Relaxed crystal structures

InAl4N5 (I-4), relaxed in r2SCANh:
{"group": "I-4", "cell": {"a": 7.066, "c": 4.491}, "sites": [["In", "2a", 0, 0, 0], ["Al", "8g", 0.195, 0.4019, -0.0019], ["N", "2c", 0, 0.5, 0.25], ["N", "8g", 0.2174, 0.8883, 0.2787]]}

LiInSi2N4 (Pc), relaxed in r2SCAN:
{"group": "Pn", "cell": {"a": 6.49, "b": 5.279, "c": 5.066, "beta": 90.21}, "sites": [["In", "2a", 0.623, 0.8272, 0.989], ["Li", "2a", 0.8753, 0.3374, 0.9852], ["Si", "2a", 0.1257, 0.8147, -0.0045], ["Si", "2a", 0.3753, 0.3207, -0.0065], ["N", "2a", 0.0928, 0.7942, 0.3362], ["N", "2a", 0.41, 0.3005, 0.3338], ["N", "2a", 0.6596, 0.864, 0.4135], ["N", "2a", 0.8389, 0.3654, 0.3996]]}

BeInAlSiN4 (Pc), relaxed in r2SCAN:
{"group": "Pn", "cell": {"a": 6.269, "b": 5.301, "c": 5, "beta": 89.94}, "sites": [["In", "2a", 0.623, 0.8362, 0.992], ["Al", "2a", 0.8742, 0.3387, 0.9947], ["Si", "2a", 0.1227, 0.8138, -0.0021], ["Be", "2a", 0.377, 0.3364, -0.0009], ["N", "2a", 0.1154, 0.7836, 0.3476], ["N", "2a", 0.4065, 0.338, 0.352], ["N", "2a", 0.6269, 0.8588, 0.4247], ["N", "2a", 0.8404, 0.3525, 0.3709]]}

Sc3InN4 (Pm-3m), relaxed in r2SCAN:
{"group": "Pm-3m", "cell": {"a": 4.543}, "sites": [["In", "1a", 0, 0, 0], ["Sc", "3c", 0, 0.5, 0.5], ["N", "1b", 0.5, 0.5, 0.5], ["N", "3d", 0.5, 0, 0]]}

InAl4N5 (I-4), relaxed in r2SCAN:
{"group": "I-4", "cell": {"a": 10.058, "c": 8.941}, "sites": [["In", "8g", 0.4026, 0.8001, 0.0006], ["Al", "2a", 0, 0, 0], ["Al", "2b", 0, 0, 0.5], ["Al", "2c", 0, 0.5, 0.25], ["Al", "2d", 0, 0.5, 0.75], ["Al", "8g", 0.3994, 0.7963, 0.5005], ["Al", "8g", 0.3997, 0.3024, 0.2541], ["Al", "8g", 0.402, 0.3025, 0.7457], ["N", "8g", 0.1495, 0.0495, 0.1213], ["N", "8g", 0.5677, 0.854, 0.1378], ["N", "8g", 0.2388, 0.7431, 0.1367], ["N", "8g", 0.4546, 0.6356, 0.8646], ["N", "8g", 0.3457, 0.9648, 0.8661]]}
